Relaxed structures from a DFT study of the Σ3 (552)/(112)[1-10] asymmetric tilt grain boundary in fcc Al

They can include metastable forms and reference structures, such as a clean host or a free molecule. Learned potentials proposed many of the starting structures, and made any amorphous part.

The cleaved cell (Al18), relaxed in r2SCAN:
18
Lattice="2.8246 0 0 0 6.9189 0 0 0 27.6773" pbc="T T F"
Al 1.409 2.287 7.02
Al 2.822 4.56 7.794
Al 1.409 6.862 8.484
Al 2.822 2.279 9.428
Al 1.409 4.59 10.225
Al 2.822 6.903 10.958
Al 1.409 2.296 11.817
Al 2.822 4.613 12.625
Al 1.409 0.001 13.413
Al 2.822 2.309 14.264
Al 1.409 4.617 15.052
Al 2.822 0.014 15.86
Al 1.409 2.326 16.719
Al 2.822 4.639 17.452
Al 1.409 0.032 18.249
Al 2.822 2.367 19.193
Al 1.409 4.669 19.884
Al 2.822 0.024 20.657
